Computed properties of PdAl4Si (I41/amd)

The starting structure is a guess, made by putting other elements into another crystal's structure, and relaxing or resizing it with learned potentials.

Method
Our DFT code relaxed the cell in r2SCAN, with our DFT code's soft PAW datasets, plane waves to 500 eV, Gaussian smearing of 0.1 eV. A copy was also relaxed with PBEsol (our DFT code) and the machine-learned potential PET-MAD-S 1.6.

Computing times, on virtual CPUs of a shared AMD EPYC server
Method | k-points | One run
r2SCAN (our DFT code) | 7×7×7 | 58 s on 1 CPU
r2SCAN (VASP) | 7×7×7 | not given
PBEsol (our DFT code) | 7×7×7 | 25 s on 1 CPU
TM (VASP) | 7×7×7 | not given
r2SCAN+SOC (our DFT code) | 7×7×7 | 3.9 min on 2 CPUs
HSE06 (our DFT code) | 7×7×7 | 2.4 min on 8 CPUs
PET-MAD-S 1.6 | n/a | under 1 s on 1 CPU
One run is the wall time to compute the 12-atom cell from scratch, at fixed geometry with those k-points, plus any analysis of its bands, orbitals and charges, which differs between methods.

The density of states is a broadened average over interpolated bands, and can be 20% or more from the value at the Fermi level itself.

Structure
The crystal is tetragonal (I41/amd). Its primitive cell in extended XYZ format, in Å:
12
Lattice="-2.9745 2.9745 5.8891 2.9745 -2.9745 5.8891 2.9745 2.9745 -5.8891" pbc="T T T"
Al 4.399 1.487 1.472
Al 1.55 1.487 1.472
Al 1.487 4.399 -1.472
Al 1.487 1.55 -1.472
Al -1.425 1.487 7.361
Al 1.425 1.487 7.361
Al 1.487 -1.425 4.417
Al 1.487 1.425 4.417
Si 0 0 0
Si 0 2.974 2.945
Pd 2.974 0 2.945
Pd 0 0 5.889

Stability
At 0 K, PBEsol finds no imaginary vibration at the zone centre.

Properties
Formation energy (eV/atom): r2SCAN gives −0.336, PBEsol gives −0.328, PET-MAD-S 1.6 gives −0.331
Volume per atom (Å³): r2SCAN gives 17.37, PBEsol gives 17.31, PET-MAD-S 1.6 gives 17.35
Bulk modulus (GPa): PBEsol gives 99, PET-MAD-S 1.6 gives 96
Density of states within 0.4 eV of E_F (states/eV per atom): r2SCAN gives 0.25, PBEsol gives 0.28
Highest phonon at Γ (cm⁻¹): PBEsol gives 362, PET-MAD-S 1.6 gives 372

It has no band gap in r2SCAN. It has none in HSE06 either.